Relaxed crystal structures

Cu3VO4 (I-42m), relaxed in PBE0:
{"group": "I-42m", "cell": {"a": 4.583, "c": 9.02}, "sites": [["V", "2a", 0, 0, 0], ["Cu", "2b", 0, 0, 0.5], ["Cu", "4d", 0, 0.5, 0.25], ["O", "8i", 0.2172, 0.2172, 0.1101]]}

TiV2O7 (C2/m), relaxed in r2SCAN:
{"group": "C2/m", "cell": {"a": 19.424, "b": 3.604, "c": 11.632, "beta": 118.58}, "sites": [["Ti", "2a", 0, 0, 0], ["Ti", "4i", 0.9236, 0, 0.3786], ["V", "4i", 0.1768, 0, -0.0267], ["V", "4i", 0.1077, 0, 0.3635], ["V", "4i", 0.2861, 0, 0.3525], ["O", "2b", 0, 0.5, 0], ["O", "4i", 0.104, 0, 0.0107], ["O", "4i", 0.0524, 0, 0.2055], ["O", "4i", 0.8743, 0, 0.1899], ["O", "4i", 0.2463, 0, 0.1968], ["O", "4i", 0.0284, 0, 0.4216], ["O", "4i", 0.2082, 0, 0.3833], ["O", "4i", 0.7093, 0, 0.0006], ["O", "4i", 0.6225, 0, 0.4057], ["O", "4i", 0.3978, 0, 0.3743], ["O", "4i", 0.8202, 0, 0.3989]]}
